Relaxed structures from a DFT study of interstitial O in amorphous In-Ga-Zn oxide (In:Ga:Zn = 5:1:3)

They can include metastable forms and reference structures, such as a clean host or a free molecule. Learned potentials proposed many of the starting structures, and made any amorphous part.

A periodic cell (Ga8In40O97Zn24), relaxed in r2SCAN:
169
Lattice="12.9606 0 0 0 12.9606 0 0 0 12.9606" pbc="T T T"
O 10.457 2.222 0.085
O 2.044 4.808 0.407
In 2.278 6.965 0.408
Zn 7.993 11.76 0.406
In 11.496 0.36 0.498
In 6.569 4.056 0.451
O 4.518 10.382 0.576
Zn 11.199 3.914 0.726
O 6.71 7.691 0.829
O 8.934 9.946 0.805
O 0.468 0.966 0.867
Ga 3.639 3.548 0.856
O 4.742 5.093 0.854
O 10.551 5.783 1.063
O 6.465 12.786 1.222
Zn 0.976 11.833 1.289
O 9.803 12.366 1.293
O 5.319 2.513 1.359
O 11.668 9.012 1.551
Zn 3.016 9.581 1.669
O 2.749 12.68 1.717
O 0.759 6.8 1.908
Ga 10.419 10.534 1.869
Zn 11.737 7.047 1.997
O 3.554 7.577 2.025
O 12.405 3.649 2.169
Zn 5.4 11.365 2.189
Zn 1.727 1.351 2.321
In 1.107 4.725 2.288
O 7.296 4.936 2.256
In 5.451 6.466 2.283
O 2.695 3.102 2.444
In 7.845 8.81 2.357
Zn 9.218 5.511 2.479
Zn 9.376 0.724 2.637
O 1.468 10.403 2.634
O 11.938 11.355 2.712
In 6.008 1.246 2.861
O 11.185 1.316 3.069
O 7.976 1.829 3.329
O 4.034 10.284 3.255
O 6.808 10.468 3.315
O 8.824 7.156 3.419
O 9.493 9.884 3.368
In 12.784 9.446 3.498
Ga 11.572 2.995 3.66
O 6.237 7.796 3.683
In 2.776 11.927 3.742
Zn 7.305 3.706 3.75
O 10.106 4.155 3.824
In 2.551 7.207 3.811
O 4.96 12.77 3.805
O 11.684 7.5 3.925
O 1.095 0.467 3.982
O 1.795 5.28 4.137
O 4.476 5.698 4.108
In 3.825 3.727 4.184
In 11.706 12.59 4.309
O 9.576 12.602 4.422
O 5.671 2.766 4.462
In 5.284 9.439 4.631
O 1.068 8.232 4.821
In 10.034 8.389 4.818
In 8.272 11.03 4.775
O 12.738 2.961 5.097
Zn 8.531 1.072 5.179
In 7.501 6.875 5.165
O 11.504 9.972 5.253
O 7.52 4.752 5.399
O 3.716 8.2 5.367
Ga 0.813 1.456 5.527
O 2.493 2.922 5.495
O 8.074 9.026 5.505
Zn 12.578 7.103 5.65
In 9.652 4.559 5.777
O 3.162 12.225 5.754
In 5.195 12.582 5.919
O 7.333 12.649 5.929
In 1.134 4.497 5.978
O 12.317 0.288 6.137
In 4.434 6.401 6.206
O 9.474 6.708 6.214
O 8.679 2.511 6.351
O 12.223 5.391 6.393
O 5.572 10.482 6.444
O 1.118 10.539 6.564
In 6.543 3.074 6.692
In 2.026 8.583 6.749
O 4.865 4.424 6.791
O 2.371 6.27 6.762
O 6.227 7.226 6.798
Ga 12.363 10 6.871
O 5.166 1.405 7.119
O 1.677 1.276 7.172
Zn 3.388 2.282 7.17
Zn 7.252 9.537 7.193
O 12.839 8.239 7.363
O 8.785 10.702 7.484
In 1.947 12.143 7.496
O 9.953 4.389 7.802
Zn 8.032 12.439 7.824
O 3.973 4.016 7.895
Zn 11.611 12.928 7.924
O 1.089 4.033 8.185
O 11.549 10.947 8.189
In 12.006 4.519 8.335
In 9.331 2.421 8.44
In 9.574 6.505 8.367
O 3.071 9.127 8.419
O 9.704 0.345 8.58
In 4.771 10.322 8.622
O 3.684 12.065 8.594
O 7.195 2.823 8.7
Ga 9.968 10.144 8.745
In 2.478 5.599 8.78
O 10.379 8.372 8.769
O 11.786 2.48 8.896
O 6.499 9.21 8.918
In 6.294 7.173 8.957
O 6.484 12.255 8.974
O 0.428 12.845 8.988
In 1.059 1.966 9.085
In 4.909 0.671 9.211
O 4.363 6.522 9.196
O 7.841 5.848 9.256
O 3.262 1.951 9.401
In 12.386 7.964 9.543
O 11.264 6.007 9.614
O 1.337 7.12 9.704
In 7.422 4.032 10.41
O 9.398 2.932 10.504
In 2.435 8.75 10.453
O 0.47 9.77 10.494
O 9.845 10.636 10.501
Zn 9.828 12.566 10.49
Zn 3.841 3.198 10.734
O 2.747 4.856 10.738
O 4.127 10.04 10.784
In 0.132 11.841 10.794
Zn 6.858 11.889 10.822
In 11.473 2.533 11.028
Ga 4.452 5.975 10.999
O 0.7 2.491 11.089
O 5.409 4.388 11.111
O 11.494 0.353 11.246
O 6.148 7.225 11.171
O 5.157 0.04 11.327
O 1.945 12.5 11.63
Zn 1.077 4.353 11.69
O 12.139 7.661 11.682
O 8.351 12.878 11.71
In 10.721 6.207 11.819
O 9.146 7.619 11.753
Zn 8.902 9.555 11.787
O 12.002 4.47 11.923
O 3.659 7.411 11.87
O 7.041 10.316 11.903
Zn 8.784 1.774 12.084
O 7.03 2.49 12.122
In 3.713 11.682 12.109
In 5.419 8.982 12.178
Zn 1.732 1.328 12.347
O 8.019 5.096 12.259
Ga 7.585 6.869 12.285
O 3.382 2.352 12.461
In 12.775 9.294 12.703
Zn 5.713 1.17 12.8
O 1.857 9.009 12.941
O 12.545 11.37 12.88

A periodic cell (Ga8In40O97Zn24), relaxed in HSE06:
169
Lattice="12.9606 0 0 0 12.9606 0 0 0 12.9606" pbc="T T T"
O 1.847 8.989 0.004
O 10.485 2.211 0.057
In 11.497 0.334 0.415
O 2.044 4.825 0.414
In 2.294 6.967 0.426
Zn 8.013 11.768 0.402
In 6.56 4.051 0.454
O 4.502 10.386 0.544
Zn 11.231 3.904 0.725
O 6.715 7.685 0.84
O 8.934 9.961 0.814
O 0.44 0.954 0.872
Ga 3.636 3.545 0.857
O 4.747 5.081 0.877
O 10.562 5.78 1.065
O 6.475 12.783 1.221
Zn 0.951 11.837 1.327
O 9.838 12.38 1.292
O 5.314 2.503 1.351
O 11.68 9.031 1.547
Zn 3.006 9.593 1.667
O 2.716 12.698 1.769
O 0.77 6.796 1.915
Ga 10.426 10.538 1.876
Zn 11.748 7.061 2
O 3.553 7.573 2.043
O 12.408 3.671 2.199
O 7.299 4.925 2.248
Zn 5.394 11.366 2.177
Zn 1.686 1.356 2.344
In 1.113 4.734 2.288
In 5.449 6.465 2.29
In 7.848 8.803 2.349
O 2.684 3.109 2.439
Zn 9.219 5.519 2.484
Zn 9.399 0.75 2.632
O 1.457 10.402 2.662
In 6.003 1.246 2.849
O 11.929 11.353 2.752
O 11.162 1.37 3.15
O 4.031 10.301 3.245
O 7.96 1.826 3.319
O 6.802 10.441 3.293
O 8.811 7.166 3.423
O 9.492 9.877 3.361
In 12.771 9.458 3.519
Ga 11.579 3.043 3.702
Zn 7.268 3.709 3.749
O 6.229 7.786 3.692
In 2.769 11.932 3.749
In 2.524 7.212 3.803
O 4.985 12.77 3.802
O 10.114 4.192 3.86
O 11.675 7.517 3.928
O 1.075 0.479 4.011
O 1.794 5.292 4.131
O 4.483 5.668 4.099
In 3.819 3.714 4.159
In 11.688 12.63 4.306
O 9.56 12.594 4.406
O 5.65 2.759 4.452
In 5.264 9.429 4.607
In 8.256 11.028 4.729
O 1.064 8.241 4.821
In 10.025 8.391 4.815
O 12.757 2.988 5.125
Zn 8.5 1.065 5.162
In 7.498 6.894 5.172
O 3.706 8.184 5.341
O 11.503 9.929 5.28
O 7.488 4.767 5.392
Ga 0.778 1.461 5.548
O 2.523 2.96 5.512
O 8.083 9.043 5.5
Zn 12.574 7.118 5.655
O 3.173 12.236 5.744
In 9.579 4.556 5.785
In 5.203 12.579 5.902
O 7.334 12.615 5.918
In 1.167 4.514 5.987
O 12.29 0.296 6.139
In 4.438 6.382 6.161
O 9.458 6.705 6.224
O 8.63 2.505 6.351
O 12.286 5.414 6.421
O 5.551 10.473 6.414
O 1.128 10.542 6.581
In 6.527 3.072 6.711
In 2.028 8.579 6.734
O 2.401 6.269 6.767
O 6.208 7.214 6.785
O 4.907 4.455 6.873
Ga 12.376 9.998 6.885
O 5.172 1.393 7.116
O 1.676 1.284 7.165
Zn 3.396 2.296 7.176
Zn 7.242 9.561 7.182
O 12.864 8.248 7.379
O 8.777 10.682 7.538
In 1.955 12.158 7.477
O 9.973 4.377 7.779
Zn 8.04 12.429 7.819
O 3.989 4.03 7.902
Zn 11.612 12.921 7.932
O 1.107 4.035 8.196
O 11.55 10.941 8.195
In 12.023 4.519 8.318
In 9.315 2.435 8.438
In 9.59 6.494 8.371
O 3.062 9.091 8.406
O 9.702 0.37 8.572
In 4.743 10.282 8.587
O 3.679 12.029 8.584
O 7.21 2.866 8.703
In 2.491 5.602 8.779
O 10.401 8.353 8.774
Ga 9.982 10.122 8.762
O 11.812 2.499 8.902
In 6.282 7.159 8.941
O 6.458 9.19 8.887
O 6.491 12.277 8.974
O 0.452 12.843 8.984
In 1.064 1.969 9.083
In 4.891 0.633 9.198
O 4.362 6.527 9.217
O 7.848 5.87 9.252
O 3.275 1.931 9.393
In 12.398 7.947 9.54
O 11.272 5.991 9.606
O 1.337 7.103 9.714
In 7.417 4.05 10.414
In 2.438 8.722 10.437
O 9.407 2.941 10.491
O 0.499 9.764 10.498
O 9.845 10.625 10.509
Zn 9.834 12.554 10.473
Zn 3.834 3.195 10.731
O 2.752 4.856 10.731
O 4.117 10.011 10.762
In 0.166 11.828 10.78
Zn 6.867 11.887 10.815
In 11.479 2.542 11.012
Ga 4.448 5.971 11.004
O 0.699 2.483 11.086
O 5.409 4.39 11.113
O 11.513 0.342 11.204
O 6.15 7.238 11.172
O 5.152 0.032 11.32
O 1.956 12.488 11.641
Zn 1.093 4.34 11.692
O 12.121 7.689 11.668
O 8.366 12.88 11.706
In 10.742 6.215 11.829
O 9.151 7.598 11.781
Zn 8.904 9.541 11.797
O 12.001 4.473 11.92
O 3.656 7.405 11.878
O 7.037 10.305 11.893
In 3.722 11.655 12.05
Zn 8.792 1.786 12.059
O 7.038 2.496 12.133
In 5.419 8.985 12.16
O 7.985 5.093 12.257
Ga 7.577 6.866 12.288
Zn 1.723 1.315 12.357
O 3.355 2.369 12.461
In 12.786 9.294 12.701
Zn 5.744 1.154 12.793
O 12.557 11.363 12.865

A periodic cell (Ga8In40O97Zn24, charge -1, net moment 1 μB), relaxed in r2SCAN:
169
Lattice="12.9606 0 0 0 12.9606 0 0 0 12.9606" pbc="T T T"
O 10.451 2.277 0.068
O 2.047 4.796 0.449
In 2.267 6.956 0.413
Zn 7.997 11.731 0.406
In 6.552 4.06 0.48
In 11.484 0.424 0.616
O 4.524 10.386 0.641
Zn 11.204 3.968 0.738
O 6.675 7.669 0.836
O 8.92 9.906 0.829
O 0.488 0.985 0.892
Ga 3.64 3.534 0.907
O 4.725 5.079 0.943
O 10.515 5.82 1.041
Zn 1.05 11.88 1.198
O 5.319 2.469 1.347
O 9.788 12.341 1.323
O 6.505 12.76 1.26
O 11.651 9.024 1.576
Zn 3.027 9.561 1.707
O 2.808 12.699 1.67
O 0.676 6.784 1.79
Ga 10.399 10.522 1.905
Zn 11.7 7.061 2.011
O 12.429 3.609 2.144
O 3.51 7.572 2.056
Zn 1.769 1.381 2.324
In 1.094 4.754 2.334
O 7.284 4.902 2.317
In 5.42 6.437 2.34
Zn 5.407 11.326 2.258
In 7.836 8.761 2.389
O 2.703 3.141 2.511
Zn 9.196 5.502 2.469
O 1.463 10.436 2.569
Zn 9.346 0.62 2.739
O 11.904 11.326 2.777
In 6.057 1.224 2.881
O 11.198 1.265 2.963
O 8.027 1.786 3.449
O 9.477 9.858 3.408
O 4.006 10.201 3.355
O 6.789 10.388 3.35
O 8.829 7.133 3.458
In 12.798 9.462 3.501
Ga 11.528 2.95 3.616
O 10.144 4.213 3.726
In 2.775 11.912 3.713
O 4.917 12.743 3.747
Zn 7.401 3.664 3.833
O 6.245 7.7 3.754
O 1.123 0.471 3.945
In 2.617 7.211 3.915
O 11.705 7.517 3.939
O 4.317 5.684 4.116
O 1.502 5.463 4.208
In 3.899 3.654 4.299
In 11.725 12.613 4.334
O 5.715 2.727 4.383
O 9.621 12.594 4.513
In 5.302 9.356 4.709
O 1.131 8.329 4.848
In 8.281 11.015 4.804
In 10.035 8.376 4.869
O 12.688 2.913 5.067
In 7.536 6.757 5.227
Zn 8.634 1.156 5.345
O 11.535 9.928 5.3
O 2.358 2.911 5.425
Ga 0.869 1.46 5.503
O 7.685 4.565 5.546
O 3.783 8.087 5.519
Zn 12.663 7.106 5.616
O 8.039 8.988 5.576
O 3.122 12.211 5.734
In 9.932 4.579 5.762
O 7.282 12.603 5.774
In 5.168 12.553 5.874
O 10.122 2.36 6.001
In 1.05 4.478 5.979
O 12.489 0.159 6.147
O 9.495 6.694 6.222
In 4.387 6.175 6.336
O 12.126 5.387 6.371
O 5.515 10.472 6.493
O 4.527 4.115 6.588
O 6.217 6.97 6.826
In 2.104 8.593 6.828
O 1.186 10.512 6.762
In 6.351 3.104 6.862
O 2.301 6.256 6.856
Ga 12.42 9.947 6.895
O 5.038 1.358 7.005
O 8.035 1.854 7.09
Zn 3.398 2.454 7.143
O 1.694 1.349 7.19
Zn 7.248 9.659 7.235
O 12.881 8.18 7.394
O 8.756 10.855 7.453
In 1.996 12.226 7.525
Zn 8.02 12.667 7.739
O 9.924 4.434 7.857
Zn 11.701 12.812 7.897
O 1.082 4.127 8.196
O 11.582 10.858 8.223
In 9.723 2.347 8.286
In 11.992 4.643 8.393
In 9.479 6.503 8.396
O 9.89 0.27 8.618
O 3.152 9.041 8.551
O 10.279 8.404 8.677
Ga 9.911 10.199 8.699
In 4.758 10.414 8.697
O 3.723 12.194 8.664
O 11.846 2.599 8.941
In 2.298 5.779 8.907
In 6.241 7.156 8.95
O 6.452 9.19 8.901
O 6.522 12.308 8.949
O 6.314 2.764 9.016
O 0.455 12.903 9.03
In 1.095 2.036 9.092
O 4.381 6.237 9.127
In 5.054 0.89 9.159
O 3.302 2.216 9.234
O 7.754 5.765 9.262
O 11.218 6.105 9.639
In 12.286 8.102 9.56
O 1.227 7.235 9.886
O 9.326 2.836 10.359
In 7.35 3.925 10.417
O 0.431 9.86 10.525
O 9.813 10.62 10.48
Zn 9.864 12.553 10.505
In 2.382 8.874 10.58
Zn 3.854 3.243 10.76
O 2.69 4.891 10.762
In 0.124 11.917 10.846
Zn 6.869 11.928 10.793
O 4.123 10.12 10.861
Ga 4.433 5.972 11.017
O 0.691 2.506 11.104
In 11.453 2.55 11.055
O 6.096 7.248 11.147
O 5.181 0.104 11.328
O 11.492 0.39 11.32
O 5.378 4.416 11.302
O 9.056 7.614 11.695
O 11.934 7.839 11.661
O 1.949 12.502 11.715
O 8.373 12.859 11.721
Zn 1.062 4.343 11.759
In 10.674 6.254 11.828
Zn 8.886 9.55 11.786
O 11.975 4.511 11.907
O 3.644 7.42 11.865
O 7.029 10.348 11.902
Zn 8.808 1.751 12.048
O 7.077 2.49 12.175
In 5.416 9.011 12.204
In 3.77 11.778 12.199
O 7.999 5.082 12.258
Ga 7.524 6.841 12.266
Zn 1.72 1.359 12.366
O 3.343 2.397 12.462
In 12.75 9.339 12.742
Zn 5.785 1.152 12.828
O 1.839 9.007 12.9
O 12.525 11.412 12.924

A periodic cell (Ga8In40O97Zn24, charge -1, net moment 1 μB), relaxed in HSE06:
169
Lattice="12.9606 0 0 0 12.9606 0 0 0 12.9606" pbc="T T T"
O 10.475 2.261 0.044
O 2.05 4.817 0.448
In 2.275 6.963 0.432
Zn 8.013 11.741 0.405
In 6.539 4.058 0.491
In 11.491 0.4 0.552
O 4.502 10.399 0.6
Zn 11.226 3.958 0.732
O 6.677 7.672 0.844
O 8.917 9.924 0.841
O 0.467 0.98 0.895
Ga 3.635 3.53 0.912
O 4.728 5.069 0.977
O 10.525 5.813 1.042
Zn 1.054 11.885 1.221
O 5.305 2.459 1.323
O 9.823 12.352 1.32
O 6.511 12.76 1.258
O 11.657 9.041 1.569
Zn 3.021 9.575 1.706
O 2.776 12.727 1.748
O 0.679 6.778 1.789
Ga 10.405 10.527 1.915
Zn 11.707 7.073 2.013
O 3.502 7.575 2.075
O 12.44 3.625 2.155
Zn 5.398 11.335 2.246
In 1.101 4.764 2.326
O 7.287 4.899 2.31
Zn 1.728 1.39 2.357
In 5.415 6.439 2.35
In 7.837 8.76 2.385
O 2.69 3.153 2.512
Zn 9.197 5.509 2.48
O 1.455 10.43 2.589
Zn 9.363 0.653 2.724
O 11.895 11.319 2.818
In 6.035 1.232 2.861
O 11.19 1.304 3.011
O 4.007 10.224 3.342
O 6.781 10.369 3.329
O 8.001 1.787 3.427
O 9.471 9.857 3.403
O 8.815 7.147 3.461
In 12.79 9.47 3.519
Ga 11.545 2.986 3.633
In 2.773 11.923 3.73
Zn 7.359 3.672 3.839
O 10.17 4.246 3.754
O 6.231 7.695 3.764
O 4.95 12.741 3.758
In 2.605 7.203 3.92
O 11.692 7.537 3.94
O 1.105 0.48 3.983
O 4.305 5.679 4.117
O 1.509 5.456 4.199
O 5.676 2.734 4.33
In 3.878 3.659 4.297
In 11.704 12.645 4.329
O 9.599 12.587 4.484
In 5.28 9.354 4.687
O 1.127 8.323 4.848
In 8.258 11.016 4.762
In 10.023 8.388 4.865
O 12.692 2.935 5.088
In 7.533 6.78 5.235
Zn 8.589 1.139 5.303
O 11.537 9.892 5.324
Ga 0.837 1.47 5.525
O 2.364 2.937 5.453
O 7.686 4.601 5.524
O 3.77 8.084 5.505
Zn 12.643 7.125 5.624
O 8.041 9.008 5.564
O 3.142 12.21 5.735
In 9.898 4.612 5.767
O 7.29 12.562 5.808
In 5.183 12.55 5.87
O 10.117 2.383 6.022
In 1.049 4.493 5.976
O 12.44 0.186 6.146
O 9.486 6.717 6.24
In 4.392 6.167 6.307
O 12.138 5.401 6.382
O 5.497 10.46 6.467
O 4.566 4.117 6.595
O 6.206 6.956 6.824
In 2.096 8.593 6.812
O 1.192 10.523 6.764
In 6.357 3.106 6.917
O 2.323 6.244 6.854
Ga 12.429 9.952 6.909
O 5.052 1.352 7.005
O 8.066 1.921 7.034
Zn 3.409 2.451 7.139
O 1.689 1.336 7.187
Zn 7.239 9.679 7.224
O 12.899 8.192 7.407
O 8.763 10.816 7.509
In 2.017 12.227 7.519
Zn 8.048 12.637 7.747
O 9.928 4.44 7.848
Zn 11.703 12.808 7.909
O 1.075 4.128 8.194
O 11.586 10.856 8.233
In 9.701 2.358 8.306
In 11.991 4.636 8.379
In 9.491 6.495 8.412
O 3.119 9.029 8.539
O 9.884 0.288 8.618
O 10.305 8.381 8.713
Ga 9.931 10.171 8.728
In 4.726 10.369 8.659
O 3.737 12.166 8.661
O 11.838 2.606 8.941
In 2.303 5.775 8.895
In 6.232 7.143 8.945
O 6.412 9.17 8.869
O 6.312 2.768 9.043
O 6.542 12.334 8.953
O 0.479 12.897 9.035
In 5.065 0.877 9.146
In 1.098 2.034 9.083
O 4.375 6.249 9.143
O 3.307 2.191 9.229
O 7.758 5.779 9.266
O 11.229 6.083 9.642
In 12.301 8.078 9.565
O 1.232 7.217 9.879
O 9.325 2.851 10.357
In 7.33 3.935 10.435
O 0.449 9.852 10.527
O 9.82 10.609 10.499
Zn 9.874 12.539 10.5
In 2.376 8.842 10.576
O 2.687 4.886 10.739
Zn 3.844 3.238 10.756
O 4.119 10.075 10.831
In 0.157 11.904 10.84
Zn 6.887 11.923 10.784
In 11.461 2.55 11.043
Ga 4.419 5.968 11.018
O 0.688 2.494 11.089
O 6.096 7.259 11.151
O 5.183 0.102 11.317
O 11.514 0.377 11.293
O 5.362 4.42 11.312
O 9.068 7.593 11.733
O 11.947 7.843 11.659
O 1.961 12.483 11.743
O 8.386 12.862 11.72
Zn 1.079 4.327 11.757
In 10.702 6.26 11.841
Zn 8.889 9.535 11.802
O 11.975 4.504 11.903
O 3.638 7.408 11.875
O 7.026 10.337 11.892
Zn 8.812 1.763 12.03
In 3.789 11.742 12.102
O 7.085 2.5 12.191
In 5.421 9.01 12.194
O 7.957 5.08 12.259
Ga 7.518 6.84 12.271
Zn 1.711 1.347 12.374
O 3.305 2.42 12.462
In 12.758 9.338 12.743
Zn 5.81 1.14 12.819
O 1.831 8.988 12.898
O 12.547 11.405 12.915

A periodic cell (Ga8In40O97Zn24, charge -2), relaxed in r2SCAN:
169
Lattice="12.9606 0 0 0 12.9606 0 0 0 12.9606" pbc="T T T"
O 10.435 2.297 0.082
Zn 8.005 11.732 0.4
In 6.509 4.062 0.492
O 1.999 4.752 0.494
In 2.243 6.913 0.454
In 11.486 0.479 0.671
O 4.532 10.352 0.674
Zn 11.171 3.988 0.814
O 6.667 7.685 0.841
O 8.927 9.898 0.82
O 0.517 0.965 0.885
Ga 3.602 3.534 0.92
O 4.68 5.083 0.959
O 10.483 5.867 0.991
Zn 0.973 11.837 1.275
O 9.795 12.323 1.31
O 6.502 12.744 1.258
O 5.295 2.464 1.358
O 11.651 9.019 1.572
O 2.817 12.602 1.56
Zn 3.032 9.529 1.723
O 0.643 6.725 1.815
Ga 10.413 10.525 1.895
Zn 11.681 7.046 2.013
O 3.5 7.555 2.074
O 12.32 3.566 2.244
Zn 1.805 1.348 2.295
O 7.226 4.946 2.314
In 5.428 6.436 2.349
Zn 5.414 11.317 2.267
In 1.008 4.67 2.391
Zn 9.141 5.577 2.409
In 7.827 8.8 2.388
O 2.704 3.103 2.53
O 1.478 10.402 2.601
Zn 9.352 0.601 2.734
O 11.944 11.324 2.759
In 6.07 1.217 2.882
O 11.22 1.222 2.907
O 8.036 1.809 3.346
O 8.81 7.193 3.441
O 9.483 9.9 3.408
O 4.016 10.177 3.374
O 6.79 10.405 3.369
In 12.803 9.438 3.508
O 10.105 4.377 3.598
In 2.799 11.882 3.711
O 4.881 12.754 3.725
Ga 11.368 2.889 3.802
Zn 7.44 3.672 3.814
O 6.235 7.721 3.763
O 1.213 0.426 3.919
In 2.645 7.188 3.944
O 11.699 7.529 3.94
O 4.371 5.681 4.144
O 1.586 5.425 4.202
In 3.948 3.653 4.287
In 11.729 12.613 4.32
O 5.755 2.715 4.383
O 9.636 12.601 4.522
In 5.309 9.355 4.745
In 8.28 11.048 4.825
O 12.924 2.926 4.909
O 1.138 8.297 4.865
In 10.028 8.4 4.857
In 7.532 6.772 5.22
Zn 8.767 1.274 5.297
O 11.55 9.939 5.289
O 10.299 2.503 5.42
Ga 0.949 1.45 5.466
O 2.485 2.898 5.477
O 7.666 4.591 5.529
O 3.793 8.073 5.549
Zn 12.661 7.085 5.611
O 8.049 9.011 5.592
In 9.898 4.58 5.675
O 3.134 12.179 5.741
O 7.26 12.642 5.726
In 5.169 12.559 5.871
In 1.094 4.441 5.961
O 12.531 0.16 6.116
O 9.504 6.7 6.203
O 12.159 5.362 6.337
In 4.422 6.155 6.365
O 5.516 10.476 6.516
O 4.619 4.116 6.644
O 6.235 7.012 6.841
O 1.199 10.491 6.783
In 6.412 3.051 6.893
O 2.326 6.237 6.871
In 2.112 8.57 6.853
Ga 12.427 9.943 6.888
O 5.062 1.342 7.038
O 8.113 1.822 7.084
O 1.712 1.338 7.188
Zn 3.447 2.469 7.18
Zn 7.243 9.684 7.256
O 12.869 8.172 7.391
O 8.737 10.901 7.455
In 1.998 12.222 7.526
Zn 7.983 12.732 7.692
O 9.913 4.384 7.783
Zn 11.71 12.826 7.867
O 1.079 4.111 8.196
O 11.571 10.864 8.194
In 11.978 4.617 8.334
In 9.665 2.355 8.371
In 9.474 6.483 8.359
O 9.928 0.285 8.632
O 3.155 9.037 8.578
O 10.252 8.406 8.666
Ga 9.899 10.213 8.682
In 4.751 10.422 8.738
O 3.722 12.196 8.665
O 11.814 2.599 8.949
In 2.289 5.766 8.919
O 6.448 9.2 8.925
In 6.242 7.162 8.966
O 6.523 12.313 8.963
O 0.436 12.902 9.02
In 1.087 2.028 9.081
O 6.324 2.744 9.059
O 4.377 6.239 9.146
In 5.048 0.881 9.194
O 3.299 2.22 9.247
O 7.756 5.76 9.26
In 12.27 8.095 9.542
O 11.203 6.078 9.6
O 1.219 7.239 9.874
O 9.314 2.872 10.406
In 7.322 3.934 10.444
O 0.419 9.861 10.526
O 9.817 10.625 10.47
Zn 9.878 12.56 10.515
In 2.37 8.873 10.607
Zn 3.837 3.246 10.775
O 2.671 4.897 10.786
Zn 6.855 11.935 10.808
O 4.088 10.143 10.91
In 0.119 11.929 10.853
Ga 4.416 5.981 11.036
O 0.683 2.515 11.092
In 11.451 2.566 11.081
O 6.077 7.253 11.158
O 5.355 4.422 11.325
O 5.158 0.079 11.366
O 11.492 0.406 11.353
O 11.904 7.841 11.63
O 1.971 12.542 11.597
O 9.036 7.612 11.669
O 8.373 12.868 11.717
Zn 1.04 4.341 11.781
In 10.658 6.245 11.805
Zn 8.886 9.548 11.771
O 11.963 4.512 11.94
O 3.619 7.408 11.898
O 7.033 10.347 11.902
Zn 8.798 1.757 12.083
O 7.063 2.492 12.201
In 5.405 9.027 12.205
Zn 1.712 1.347 12.337
O 7.961 5.09 12.276
Ga 7.512 6.854 12.279
In 3.717 11.807 12.32
O 3.33 2.394 12.469
In 12.73 9.33 12.722
Zn 5.769 1.152 12.839
O 1.809 8.969 12.925
O 12.529 11.402 12.922
